Relaxed structures from a DFT study of the etch step (*O)2SiF2 + HF(g) + NH3(g) → (*O)SiF3 + *OH + NH3(g) (HF breaking the Si-O back bond, with NH3 as the proton's relay; once the site has reacted with 1 HF) on α-cristobalite SiO2(101) with 4.9 single silanols per nm²

They can include metastable forms and reference structures, such as a clean host or a free molecule. Learned potentials proposed many of the starting structures, and made any amorphous part.

A slab (F3H20NO63Si32), relaxed in r2SCAN+rVV10 with the first 40 atoms held:
119
Lattice="12.8567 0 0 -2.0524 12.6918 0 0 0 25" pbc="T T F"
H 7.08 2.814 6
H 3.353 5.987 6
H -0.375 9.16 6
H 8.755 12.333 6
H 1.73 0.184 6.474
H 10.859 3.357 6.474
H 7.132 6.53 6.474
H 3.405 9.703 6.474
O 5.86 1.102 7.332
O 2.133 4.275 7.332
O 11.262 7.448 7.332
O 7.535 10.621 7.332
Si 6.589 2.542 7.355
Si 2.862 5.715 7.355
Si -0.866 8.888 7.355
Si 8.264 12.061 7.355
Si 2.254 0.295 7.843
O 9.267 0.518 7.774
Si 11.383 3.467 7.843
O 5.539 3.691 7.774
Si 7.656 6.64 7.843
O 1.812 6.864 7.774
Si 3.929 9.813 7.843
O 10.941 10.037 7.774
O 0 2.816 7.898
O 9.129 5.989 7.898
O 5.402 9.162 7.898
O 1.675 12.335 7.898
Si 5.232 0.017 8.345
O 2.383 1.84 8.29
Si 1.505 3.19 8.345
O 11.512 5.013 8.29
Si 10.634 6.363 8.345
O 7.785 8.186 8.29
Si 6.907 9.536 8.345
O 4.058 11.358 8.29
O 7.806 2.577 8.414
O 4.078 5.75 8.414
O 0.351 8.923 8.414
O 9.481 12.096 8.414
Si 9.105 1.72 8.847
Si 10.777 11.238 8.85
O 10.406 2.672 8.866
Si 5.377 4.89 8.855
O 6.678 5.847 8.861
Si 1.649 8.068 8.865
O 2.955 9.02 8.859
O -0.773 12.19 8.862
O 5.321 0.628 9.838
O 1.525 3.837 9.822
O 10.637 7.022 9.817
O 6.949 10.142 9.831
O 8.893 1.117 10.339
O 5.191 4.29 10.343
O 10.544 10.682 10.345
O 1.453 7.563 10.388
H 5.284 11.877 10.705
O -0.005 2.23 11.223
O 9.044 5.499 11.238
Si 4.573 0.444 11.255
Si 0.827 3.62 11.256
Si 9.926 6.857 11.253
Si 6.226 9.978 11.269
O 1.776 11.707 11.25
O 5.451 8.564 11.37
O 5.177 11.215 11.398
O 3.503 1.645 11.456
O -0.159 4.857 11.57
O 8.974 8.118 11.572
Si 9.38 1.469 11.85
Si 5.623 4.52 11.89
Si 1.888 7.771 11.943
Si 11.035 10.926 11.868
O 9.543 3.06 12.049
O -0.353 10.3 12.057
O 10.814 0.81 12.16
O 7.102 3.927 12.174
O 5.7 6.087 12.235
O 3.35 7.144 12.185
O -1.698 12.502 12.212
Si 8.645 4.375 12.339
O 5.66 0.623 12.434
Si 12.37 1.176 12.362
O 1.972 3.581 12.402
O 11.081 6.803 12.385
O 1.976 9.322 12.389
O 7.377 10.069 12.4
Si 1.172 10.723 12.4
Si 4.905 7.48 12.454
Si 3.304 2.698 12.678
Si -0.44 5.957 12.729
Si 8.702 9.209 12.745
O 4.565 3.702 12.81
O 8.299 0.851 12.869
O 0.813 6.966 12.853
O 9.981 10.197 12.853
Si 6.87 0.46 13.459
O 1.299 11.613 13.742
O -0.242 1.848 13.829
O 8.928 4.946 13.833
H 3.148 0.874 13.948
O 3.044 1.841 14.048
O 5.097 8.025 13.96
H 9.854 4.952 14.115
O -0.805 5.195 14.125
O 8.357 8.469 14.15
F 4.846 11.741 14.142
H 0.657 1.769 14.172
H -0.418 4.326 14.274
H 5.986 8.258 14.251
H 8.819 7.657 14.371
F 6.568 1.458 14.655
H 1.301 11.301 14.685
H 3.941 1.527 16.031
F 1.393 11.31 16.242
H 5.382 0.887 16.428
H 1.81 12.258 16.436
N 4.392 0.852 16.644
H 4.267 1.155 17.602

A slab (F3H20NO63Si32), relaxed in r2SCAN+rVV10 with the first 40 atoms held:
119
Lattice="12.8567 0 0 -2.0524 12.6918 0 0 0 25" pbc="T T F"
H 7.08 2.814 6
H 3.353 5.987 6
H -0.375 9.16 6
H 8.755 12.333 6
H 1.73 0.184 6.474
H 10.859 3.357 6.474
H 7.132 6.53 6.474
H 3.405 9.703 6.474
O 5.86 1.102 7.332
O 2.133 4.275 7.332
O 11.262 7.448 7.332
O 7.535 10.621 7.332
Si 6.589 2.542 7.355
Si 2.862 5.715 7.355
Si -0.866 8.888 7.355
Si 8.264 12.061 7.355
Si 2.254 0.295 7.843
O 9.267 0.518 7.774
Si 11.383 3.467 7.843
O 5.539 3.691 7.774
Si 7.656 6.64 7.843
O 1.812 6.864 7.774
Si 3.929 9.813 7.843
O 10.941 10.037 7.774
O 0 2.816 7.898
O 9.129 5.989 7.898
O 5.402 9.162 7.898
O 1.675 12.335 7.898
Si 5.232 0.017 8.345
O 2.383 1.84 8.29
Si 1.505 3.19 8.345
O 11.512 5.013 8.29
Si 10.634 6.363 8.345
O 7.785 8.186 8.29
Si 6.907 9.536 8.345
O 4.058 11.358 8.29
O 7.806 2.577 8.414
O 4.078 5.75 8.414
O 0.351 8.923 8.414
O 9.481 12.096 8.414
Si 9.108 1.72 8.844
Si 10.777 11.238 8.85
O 10.407 2.675 8.866
Si 5.377 4.892 8.853
O 6.678 5.847 8.861
Si 1.649 8.064 8.859
O 2.951 9.023 8.86
O -0.772 12.189 8.863
O 1.533 3.89 9.79
O 10.648 7.027 9.816
O 6.952 10.15 9.828
O 5.251 0.598 9.862
O 8.925 1.112 10.339
O 5.208 4.29 10.344
O 10.542 10.686 10.343
O 1.466 7.494 10.358
H 5.381 11.975 10.802
O 0.113 2.23 11.203
Si 0.847 3.671 11.224
Si 4.613 0.514 11.349
O 9.069 5.519 11.256
Si 9.948 6.878 11.257
Si 6.241 10.014 11.274
O 5.439 8.617 11.389
O 5.204 11.255 11.419
O -0.208 4.853 11.533
O 3.55 1.725 11.564
O 8.999 8.14 11.571
O 1.845 11.788 11.569
Si 9.466 1.476 11.832
Si 5.674 4.558 11.874
Si 1.924 7.716 11.902
Si 11.086 10.919 11.852
O 9.589 3.072 12.02
O -0.312 10.263 11.981
O 10.914 0.845 12.119
O 7.138 3.933 12.169
O 5.789 6.133 12.174
O 3.389 7.086 12.151
O -1.62 12.493 12.195
Si 12.475 1.182 12.342
O 2.013 3.749 12.339
Si 8.683 4.374 12.335
O 2.029 9.273 12.284
O 5.791 0.789 12.426
O 11.104 6.828 12.392
Si 4.929 7.482 12.432
O 7.408 10.091 12.394
Si 1.18 10.632 12.504
Si 3.306 2.851 12.711
Si -0.43 5.95 12.709
Si 8.737 9.239 12.739
O 4.608 3.811 12.846
O 0.851 6.923 12.83
O 8.43 0.823 12.871
O 10.024 10.213 12.852
Si 6.97 0.611 13.481
O -0.13 1.866 13.802
O 8.963 4.907 13.846
O 5.102 7.978 13.961
O 1.079 11.063 14.041
H 0.793 1.85 14.103
O 2.905 2.183 14.134
H 9.896 4.943 14.106
O -0.789 5.171 14.101
O 8.387 8.504 14.149
H -0.424 4.286 14.213
H 5.983 8.255 14.238
F 4.859 11.943 14.254
H 8.902 7.731 14.396
H 3.412 1.388 14.452
H 1.659 11.711 14.479
F 6.817 1.753 14.577
F 4.367 0.405 15.183
H 4.672 1.393 15.891
H 4.258 3.096 15.912
H 5.839 2.697 16.178
N 4.878 2.442 16.384
H 4.709 2.468 17.382

A slab (F3H20NO63Si32), relaxed in r2SCAN+rVV10 with the first 40 atoms held:
119
Lattice="12.8567 0 0 -2.0524 12.6918 0 0 0 25" pbc="T T F"
H 7.08 2.814 6
H 3.353 5.987 6
H -0.375 9.16 6
H 8.755 12.333 6
H 1.73 0.184 6.474
H 10.859 3.357 6.474
H 7.132 6.53 6.474
H 3.405 9.703 6.474
O 5.86 1.102 7.332
O 2.133 4.275 7.332
O 11.262 7.448 7.332
O 7.535 10.621 7.332
Si 6.589 2.542 7.355
Si 2.862 5.715 7.355
Si -0.866 8.888 7.355
Si 8.264 12.061 7.355
Si 2.254 0.295 7.843
O 9.267 0.518 7.774
Si 11.383 3.467 7.843
O 5.539 3.691 7.774
Si 7.656 6.64 7.843
O 1.812 6.864 7.774
Si 3.929 9.813 7.843
O 10.941 10.037 7.774
O 0 2.816 7.898
O 9.129 5.989 7.898
O 5.402 9.162 7.898
O 1.675 12.335 7.898
Si 5.232 0.017 8.345
O 2.383 1.84 8.29
Si 1.505 3.19 8.345
O 11.512 5.013 8.29
Si 10.634 6.363 8.345
O 7.785 8.186 8.29
Si 6.907 9.536 8.345
O 4.058 11.358 8.29
O 7.806 2.577 8.414
O 4.078 5.75 8.414
O 0.351 8.923 8.414
O 9.481 12.096 8.414
Si 5.372 4.891 8.847
Si 9.106 1.723 8.85
O 10.41 2.671 8.867
O 6.678 5.842 8.863
Si 1.652 8.067 8.852
O 2.951 9.029 8.859
Si 10.777 11.235 8.852
O -0.772 12.187 8.863
O 5.314 0.611 9.85
O 1.499 3.83 9.826
O 10.682 7.008 9.824
O 6.956 10.148 9.829
O 5.126 4.288 10.321
O 10.553 10.658 10.341
O 8.89 1.156 10.356
O 1.484 7.512 10.354
H 5.28 11.826 10.722
O 9.111 5.417 11.169
Si 4.586 0.461 11.281
O 0.089 2.198 11.311
Si 0.855 3.626 11.293
Si 9.983 6.781 11.259
O 5.48 8.539 11.345
Si 6.265 9.949 11.277
O 1.753 11.744 11.312
O 5.226 11.195 11.449
O 3.549 1.674 11.511
O -0.152 4.833 11.637
O 8.999 8.026 11.569
Si 5.644 4.497 11.839
Si 9.416 1.453 11.866
Si 1.94 7.728 11.894
Si 11.049 10.874 11.867
O 7.115 3.847 11.987
O -0.331 10.243 12.045
O 10.85 0.774 12.103
O 9.552 3.029 12.185
O 5.778 6.062 12.194
O 3.4 7.097 12.152
O -1.682 12.44 12.228
Si 8.621 4.353 12.289
O 2.055 9.298 12.284
Si 12.4 1.127 12.401
O 2.045 3.649 12.391
O 11.093 6.709 12.431
Si 4.954 7.437 12.42
O 7.422 9.998 12.403
Si 1.196 10.654 12.369
O 5.692 0.585 12.454
Si 3.34 2.748 12.717
Si 8.739 9.116 12.741
O 4.633 3.717 12.833
Si -0.376 5.942 12.813
O 0.847 7.002 12.819
O 10.014 10.111 12.85
O 8.356 0.774 12.88
Si 6.92 0.39 13.447
O 8.695 5.057 13.745
O 1.355 11.394 13.821
O 12.525 1.705 13.905
O 5.154 7.977 13.932
O 3.035 1.966 14.11
O 8.405 8.345 14.137
H 3.276 1.034 14.167
H 0.534 1.992 14.216
H 8.701 7.428 14.198
H 6.053 8.198 14.205
F 4.871 11.685 14.161
O -0.406 5.318 14.285
H 9.421 4.772 14.359
H 1.356 10.84 14.605
F 6.659 1.409 14.653
H 11.712 4.811 14.661
F 10.333 4.161 15.459
H 7.886 2.529 15.659
H 9.374 3.638 15.908
N 8.291 3.205 16.306
H 7.644 3.984 16.366
H 8.361 2.772 17.219

A slab (F3H20NO63Si32), relaxed in r2SCAN+rVV10 with the first 40 atoms held:
119
Lattice="12.8567 0 0 -2.0524 12.6918 0 0 0 25" pbc="T T F"
H 7.08 2.814 6
H 3.353 5.987 6
H -0.375 9.16 6
H 8.755 12.333 6
H 1.73 0.184 6.474
H 10.859 3.357 6.474
H 7.132 6.53 6.474
H 3.405 9.703 6.474
O 5.86 1.102 7.332
O 2.133 4.275 7.332
O 11.262 7.448 7.332
O 7.535 10.621 7.332
Si 6.589 2.542 7.355
Si 2.862 5.715 7.355
Si -0.866 8.888 7.355
Si 8.264 12.061 7.355
Si 2.254 0.295 7.843
O 9.267 0.518 7.774
Si 11.383 3.467 7.843
O 5.539 3.691 7.774
Si 7.656 6.64 7.843
O 1.812 6.864 7.774
Si 3.929 9.813 7.843
O 10.941 10.037 7.774
O 0 2.816 7.898
O 9.129 5.989 7.898
O 5.402 9.162 7.898
O 1.675 12.335 7.898
Si 5.232 0.017 8.345
O 2.383 1.84 8.29
Si 1.505 3.19 8.345
O 11.512 5.013 8.29
Si 10.634 6.363 8.345
O 7.785 8.186 8.29
Si 6.907 9.536 8.345
O 4.058 11.358 8.29
O 7.806 2.577 8.414
O 4.078 5.75 8.414
O 0.351 8.923 8.414
O 9.481 12.096 8.414
Si 5.372 4.891 8.85
Si 10.777 11.233 8.849
Si 9.107 1.726 8.852
O 10.413 2.67 8.868
O 6.678 5.841 8.862
Si 1.651 8.066 8.852
O 2.95 9.03 8.86
O -0.775 12.189 8.864
O 1.495 3.835 9.822
O 10.682 7.014 9.819
O 6.951 10.155 9.826
O 5.309 0.604 9.854
O 5.125 4.292 10.325
O 1.475 7.505 10.348
O 10.557 10.633 10.329
O 8.911 1.189 10.376
H 5.167 11.743 10.682
O 9.134 5.406 11.164
Si 4.58 0.468 11.288
O 0.082 2.221 11.323
Si 0.85 3.655 11.289
Si 9.983 6.786 11.254
O 5.502 8.52 11.329
Si 6.268 9.942 11.277
O 1.745 11.752 11.33
O 3.543 1.682 11.512
O 5.224 11.181 11.463
O -0.159 4.858 11.624
O 8.986 8.024 11.554
Si 5.652 4.494 11.844
Si 9.405 1.485 11.892
Si 1.944 7.719 11.885
Si 11.051 10.849 11.854
O 7.126 3.847 11.972
O 3.407 7.087 12.121
O -0.325 10.243 12.052
O 10.845 0.818 12.182
O 5.783 6.055 12.207
O -1.694 12.429 12.175
O 9.544 3.049 12.27
Si 8.614 4.39 12.318
O 2.065 9.29 12.264
Si 12.419 1.118 12.378
O 2.043 3.677 12.378
O 11.102 6.749 12.418
Si 4.956 7.432 12.411
O 7.425 10 12.402
Si 1.205 10.643 12.379
O 5.696 0.6 12.451
Si 3.33 2.767 12.709
Si 8.735 9.102 12.739
O 4.639 3.706 12.832
Si -0.385 5.959 12.814
O 0.86 6.996 12.821
O 10.01 10.105 12.843
O 8.361 0.787 12.916
Si 6.905 0.411 13.47
O 8.658 5.166 13.725
O 1.373 11.345 13.845
O -0.229 1.643 13.913
O 5.122 7.995 13.916
O 2.94 1.994 14.09
O 8.416 8.328 14.13
H 0.669 1.89 14.178
H 8.636 7.386 14.166
H 6.016 8.172 14.232
F 4.866 11.688 14.151
H 3.361 1.149 14.279
O -0.448 5.296 14.262
H 9.271 4.866 14.46
H 1.522 10.766 14.597
F 6.649 1.411 14.672
H 11.587 4.991 14.705
H 9.463 1.616 14.889
H 11.127 1.707 14.979
N 10.244 1.972 15.436
H 10.226 3.123 15.477
F 10.278 4.407 15.462
H 10.201 1.572 16.366

A slab (F2H16O63Si32), relaxed in r2SCAN+rVV10 with the first 40 atoms held:
113
Lattice="12.8567 0 0 -2.0524 12.6918 0 0 0 25" pbc="T T F"
H 7.08 2.814 6
H 3.353 5.987 6
H -0.375 9.16 6
H 8.755 12.333 6
H 1.73 0.184 6.474
H 10.859 3.357 6.474
H 7.132 6.53 6.474
H 3.405 9.703 6.474
O 5.86 1.102 7.332
O 2.133 4.275 7.332
O 11.262 7.448 7.332
O 7.535 10.621 7.332
Si 6.589 2.542 7.355
Si 2.862 5.715 7.355
Si -0.866 8.888 7.355
Si 8.264 12.061 7.355
Si 2.254 0.295 7.843
O 9.267 0.518 7.774
Si 11.383 3.467 7.843
O 5.539 3.691 7.774
Si 7.656 6.64 7.843
O 1.812 6.864 7.774
Si 3.929 9.813 7.843
O 10.941 10.037 7.774
O 0 2.816 7.898
O 9.129 5.989 7.898
O 5.402 9.162 7.898
O 1.675 12.335 7.898
Si 5.232 0.017 8.345
O 2.383 1.84 8.29
Si 1.505 3.19 8.345
O 11.512 5.013 8.29
Si 10.634 6.363 8.345
O 7.785 8.186 8.29
Si 6.907 9.536 8.345
O 4.058 11.358 8.29
O 7.806 2.577 8.414
O 4.078 5.75 8.414
O 0.351 8.923 8.414
O 9.481 12.096 8.414
Si 9.106 1.72 8.85
O 10.407 2.672 8.866
Si 5.379 4.893 8.851
O 6.678 5.85 8.86
Si 1.649 8.065 8.854
O 2.951 9.023 8.861
Si 10.778 11.237 8.851
O -0.773 12.19 8.862
O 1.519 3.851 9.813
O 10.648 7.035 9.81
O 6.955 10.15 9.827
O 5.27 0.619 9.85
O 8.905 1.124 10.35
O 5.207 4.298 10.34
O 10.566 10.674 10.347
O 1.451 7.5 10.353
H 5.38 11.98 10.759
O 0.019 2.241 11.234
Si 0.818 3.649 11.246
O 9.061 5.518 11.229
Si 9.935 6.879 11.245
Si 4.563 0.507 11.3
Si 6.225 10.017 11.264
O 5.408 8.628 11.368
O 5.199 11.271 11.387
O 1.726 11.793 11.383
O 3.532 1.739 11.516
O -0.191 4.872 11.545
O 8.978 8.137 11.554
Si 9.4 1.492 11.86
Si 5.659 4.573 11.873
Si 1.907 7.723 11.894
Si 11.044 10.926 11.874
O 9.565 3.085 12.042
O 3.369 7.101 12.147
O -0.348 10.294 12.098
O 10.834 0.835 12.175
O 7.124 3.955 12.171
O 5.769 6.15 12.17
O -1.688 12.502 12.2
Si 8.668 4.398 12.335
O 2.01 9.29 12.267
O 5.68 0.671 12.45
Si 12.397 1.185 12.373
O 1.966 3.673 12.387
O 11.089 6.836 12.381
Si 4.91 7.499 12.425
O 7.378 10.08 12.396
Si 1.191 10.67 12.419
Si 3.31 2.83 12.705
Si -0.443 5.968 12.714
Si 8.701 9.216 12.738
O 4.583 3.818 12.816
O 0.829 6.959 12.834
O 8.315 0.891 12.884
O 9.98 10.204 12.855
Si 6.883 0.525 13.489
O -0.193 1.841 13.839
O 8.951 4.98 13.824
O 5.067 8.019 13.945
O 1.395 11.314 13.899
O 2.965 2.103 14.119
H 9.873 4.965 14.12
O -0.808 5.216 14.114
O 8.356 8.458 14.133
H 0.715 1.779 14.167
F 4.859 11.8 14.163
H -0.376 4.376 14.303
H 8.781 7.616 14.32
H 5.949 8.255 14.254
H 3.609 1.504 14.507
H 1.554 10.716 14.632
F 6.563 1.534 14.659

A slab (F3H17O63Si32), relaxed in r2SCAN+rVV10 with the first 40 atoms held:
115
Lattice="12.8567 0 0 -2.0524 12.6918 0 0 0 25" pbc="T T F"
H 7.08 2.814 6
H 3.353 5.987 6
H -0.375 9.16 6
H 8.755 12.333 6
H 1.73 0.184 6.474
H 10.859 3.357 6.474
H 7.132 6.53 6.474
H 3.405 9.703 6.474
O 5.86 1.102 7.332
O 2.133 4.275 7.332
O 11.262 7.448 7.332
O 7.535 10.621 7.332
Si 6.589 2.542 7.355
Si 2.862 5.715 7.355
Si -0.866 8.888 7.355
Si 8.264 12.061 7.355
Si 2.254 0.295 7.843
O 9.267 0.518 7.774
Si 11.383 3.467 7.843
O 5.539 3.691 7.774
Si 7.656 6.64 7.843
O 1.812 6.864 7.774
Si 3.929 9.813 7.843
O 10.941 10.037 7.774
O 0 2.816 7.898
O 9.129 5.989 7.898
O 5.402 9.162 7.898
O 1.675 12.335 7.898
Si 5.232 0.017 8.345
O 2.383 1.84 8.29
Si 1.505 3.19 8.345
O 11.512 5.013 8.29
Si 10.634 6.363 8.345
O 7.785 8.186 8.29
Si 6.907 9.536 8.345
O 4.058 11.358 8.29
O 7.806 2.577 8.414
O 4.078 5.75 8.414
O 0.351 8.923 8.414
O 9.481 12.096 8.414
Si 9.106 1.719 8.849
O 10.407 2.671 8.866
Si 5.378 4.892 8.852
O 6.678 5.849 8.859
Si 1.649 8.064 8.853
O 2.952 9.021 8.861
Si 10.778 11.237 8.852
O -0.777 12.193 8.86
O 1.535 3.873 9.804
O 10.661 7.051 9.803
O 6.952 10.15 9.832
O 5.25 0.609 9.852
O 5.206 4.3 10.342
O 1.455 7.483 10.346
O 10.553 10.679 10.348
O 8.922 1.123 10.357
H 5.508 12.041 10.885
O 0.093 2.251 11.234
O 9.055 5.565 11.217
Si 9.952 6.909 11.238
O 1.571 11.741 11.214
Si 4.495 0.42 11.277
Si 0.868 3.671 11.252
O 5.384 8.626 11.347
Si 6.221 9.999 11.264
O 5.217 11.279 11.406
O 9.007 8.175 11.55
O 3.557 1.707 11.56
O -0.157 4.879 11.567
Si 9.471 1.543 11.834
Si 5.678 4.564 11.872
Si 1.911 7.735 11.882
Si 11.024 10.927 11.878
O 9.622 3.137 11.976
O 10.897 0.872 12.145
O 7.156 3.968 12.14
O -0.404 10.229 12.125
O 5.769 6.146 12.173
O 3.367 7.109 12.158
O 2.019 9.316 12.197
O -1.646 12.5 12.189
Si 8.692 4.424 12.305
Si 1.133 10.657 12.346
Si 12.464 1.196 12.368
O 2.029 3.703 12.376
O 11.1 6.842 12.376
Si 4.911 7.493 12.42
O 7.351 10.055 12.415
H 4.151 12.328 12.399
O 5.551 0.353 12.508
Si 3.343 2.82 12.722
Si -0.427 5.988 12.722
Si 8.698 9.225 12.749
O 4.627 3.794 12.83
O 0.834 6.99 12.837
O 8.392 0.97 12.892
O 9.934 10.26 12.868
O -0.138 1.841 13.838
O 8.98 4.958 13.811
O 1.297 11.295 13.834
O 5.091 8.041 13.928
O 2.963 2.105 14.135
H 9.906 4.962 14.096
O -0.806 5.249 14.124
O 8.365 8.449 14.135
H 0.774 1.801 14.164
H 5.986 8.203 14.248
H 2.18 11.279 14.212
Si 7.853 0.905 14.389
H 3.495 1.353 14.411
H -0.344 4.436 14.353
H 8.848 7.648 14.355
F 6.799 2.02 14.694
F 5.143 12.197 14.658
F 9.035 1.082 15.403

A slab (F3H17O63Si32), relaxed in r2SCAN+rVV10 with the first 40 atoms held:
115
Lattice="12.8567 0 0 -2.0524 12.6918 0 0 0 25" pbc="T T F"
H 7.08 2.814 6
H 3.353 5.987 6
H -0.375 9.16 6
H 8.755 12.333 6
H 1.73 0.184 6.474
H 10.859 3.357 6.474
H 7.132 6.53 6.474
H 3.405 9.703 6.474
O 5.86 1.102 7.332
O 2.133 4.275 7.332
O 11.262 7.448 7.332
O 7.535 10.621 7.332
Si 6.589 2.542 7.355
Si 2.862 5.715 7.355
Si -0.866 8.888 7.355
Si 8.264 12.061 7.355
Si 2.254 0.295 7.843
O 9.267 0.518 7.774
Si 11.383 3.467 7.843
O 5.539 3.691 7.774
Si 7.656 6.64 7.843
O 1.812 6.864 7.774
Si 3.929 9.813 7.843
O 10.941 10.037 7.774
O 0 2.816 7.898
O 9.129 5.989 7.898
O 5.402 9.162 7.898
O 1.675 12.335 7.898
Si 5.232 0.017 8.345
O 2.383 1.84 8.29
Si 1.505 3.19 8.345
O 11.512 5.013 8.29
Si 10.634 6.363 8.345
O 7.785 8.186 8.29
Si 6.907 9.536 8.345
O 4.058 11.358 8.29
O 7.806 2.577 8.414
O 4.078 5.75 8.414
O 0.351 8.923 8.414
O 9.481 12.096 8.414
Si 9.105 1.719 8.847
Si 5.379 4.894 8.847
O 10.407 2.67 8.866
O 6.678 5.851 8.858
Si 1.649 8.063 8.853
O 2.951 9.021 8.86
Si 10.777 11.236 8.852
O -0.779 12.193 8.859
O 1.531 3.852 9.815
O 10.667 7.058 9.799
O 6.961 10.152 9.83
O 5.245 0.613 9.855
O 5.217 4.296 10.334
O 1.463 7.47 10.342
O 10.545 10.676 10.347
O 8.914 1.125 10.357
H 5.569 12.091 10.873
O 9.055 5.583 11.211
Si 9.957 6.922 11.234
O 1.528 11.764 11.188
Si 4.486 0.418 11.28
O 0.05 2.258 11.255
Si 0.86 3.66 11.264
O 5.348 8.678 11.345
Si 6.224 10.025 11.26
O 5.256 11.332 11.388
O 9.012 8.188 11.543
O 3.594 1.728 11.603
O -0.141 4.889 11.576
Si 9.452 1.56 11.834
Si 5.691 4.605 11.853
Si 1.912 7.753 11.876
Si 11.014 10.923 11.878
O 9.625 3.154 11.95
O 7.16 3.997 12.146
O 5.787 6.192 12.11
O -0.42 10.216 12.122
O 10.863 0.867 12.163
O 3.368 7.131 12.172
O 2.008 9.338 12.15
O -1.668 12.5 12.18
Si 8.702 4.441 12.298
Si 1.113 10.673 12.327
H 4.154 12.268 12.348
Si 12.434 1.187 12.378
O 2.014 3.662 12.397
O 11.103 6.849 12.372
Si 4.914 7.522 12.409
O 7.347 10.057 12.416
O 5.532 0.266 12.516
Si 3.374 2.858 12.748
Si -0.419 6.004 12.722
Si 8.694 9.227 12.748
O 4.629 3.871 12.822
O 0.837 7.012 12.836
O 8.342 1.036 12.887
O 9.925 10.265 12.875
O 9 4.96 13.806
O 1.273 11.302 13.81
O -0.171 1.812 13.857
O 5.128 8.034 13.924
H 2.11 11.742 13.992
H 9.927 4.963 14.09
O -0.799 5.273 14.129
O 8.356 8.44 14.127
H 0.704 1.683 14.243
O 3.09 2.196 14.204
H 6.03 8.196 14.226
Si 7.765 0.981 14.369
H -0.308 4.485 14.383
H 8.851 7.647 14.351
F 6.603 2.006 14.612
H 3.851 1.923 14.722
F 5.174 12.236 14.686
F 8.896 1.315 15.402

A slab (F3H17O63Si32), relaxed in r2SCAN+rVV10 with the first 40 atoms held:
115
Lattice="12.8567 0 0 -2.0524 12.6918 0 0 0 25" pbc="T T F"
H 7.08 2.814 6
H 3.353 5.987 6
H -0.375 9.16 6
H 8.755 12.333 6
H 1.73 0.184 6.474
H 10.859 3.357 6.474
H 7.132 6.53 6.474
H 3.405 9.703 6.474
O 5.86 1.102 7.332
O 2.133 4.275 7.332
O 11.262 7.448 7.332
O 7.535 10.621 7.332
Si 6.589 2.542 7.355
Si 2.862 5.715 7.355
Si -0.866 8.888 7.355
Si 8.264 12.061 7.355
Si 2.254 0.295 7.843
O 9.267 0.518 7.774
Si 11.383 3.467 7.843
O 5.539 3.691 7.774
Si 7.656 6.64 7.843
O 1.812 6.864 7.774
Si 3.929 9.813 7.843
O 10.941 10.037 7.774
O 0 2.816 7.898
O 9.129 5.989 7.898
O 5.402 9.162 7.898
O 1.675 12.335 7.898
Si 5.232 0.017 8.345
O 2.383 1.84 8.29
Si 1.505 3.19 8.345
O 11.512 5.013 8.29
Si 10.634 6.363 8.345
O 7.785 8.186 8.29
Si 6.907 9.536 8.345
O 4.058 11.358 8.29
O 7.806 2.577 8.414
O 4.078 5.75 8.414
O 0.351 8.923 8.414
O 9.481 12.096 8.414
Si 10.779 11.238 8.85
Si 9.105 1.718 8.853
O 10.407 2.675 8.862
Si 5.377 4.89 8.857
O 6.679 5.846 8.862
Si 1.649 8.064 8.851
O 2.955 9.023 8.874
O -0.774 12.192 8.863
O 5.239 0.636 9.834
O 1.545 3.863 9.809
O 10.661 7.034 9.812
O 6.896 10.156 9.834
O 1.45 7.483 10.344
O 10.573 10.664 10.344
O 8.939 1.143 10.358
O 5.195 4.3 10.351
O 0.15 2.189 11.23
O 9.142 5.455 11.229
O 5.623 8.318 11.25
O 1.726 11.631 11.2
Si 4.544 0.376 11.267
Si 0.903 3.62 11.262
Si 9.985 6.836 11.258
Si 6.225 9.824 11.265
H 4.125 10.412 11.514
O 3.488 1.554 11.594
O -0.128 4.813 11.606
O 9.007 8.074 11.595
O 4.986 10.844 11.585
Si 9.504 1.45 11.841
Si 5.702 4.422 11.889
Si 1.958 7.677 11.869
Si 11.067 10.88 11.871
O 10.947 0.784 12.089
O 9.66 3.033 12.115
O 7.201 3.849 12.065
O 3.426 7.048 12.064
O -0.344 10.19 12.086
O 2.094 9.257 12.225
O -1.591 12.444 12.217
Si 8.717 4.334 12.321
Si 1.191 10.6 12.339
H 4.355 12.499 12.268
Si 12.498 1.136 12.357
O 2.079 3.648 12.374
O 5.772 5.959 12.362
O 11.155 6.803 12.376
Si 4.976 7.356 12.398
O 7.381 10.02 12.375
O 5.649 0.388 12.451
Si 3.338 2.695 12.736
Si -0.383 5.941 12.742
Si 8.717 9.181 12.746
O 4.684 3.579 12.818
O 0.897 6.931 12.836
O 9.981 10.186 12.847
O 8.463 0.782 12.891
O -0.143 1.796 13.827
O 8.916 4.937 13.818
O 5.07 8.07 13.844
O 1.343 11.274 13.814
H 0.763 1.765 14.17
O 2.924 2.009 14.156
H 9.82 4.917 14.162
O -0.751 5.235 14.162
H 5.945 8.241 14.212
O 8.363 8.458 14.157
H 2.222 11.246 14.204
Si 7.978 0.798 14.41
H 3.353 1.178 14.383
H -0.319 4.402 14.377
H 8.804 7.633 14.378
F 7.066 2.029 14.723
F 5.125 12.178 14.725
F 9.206 0.858 15.383
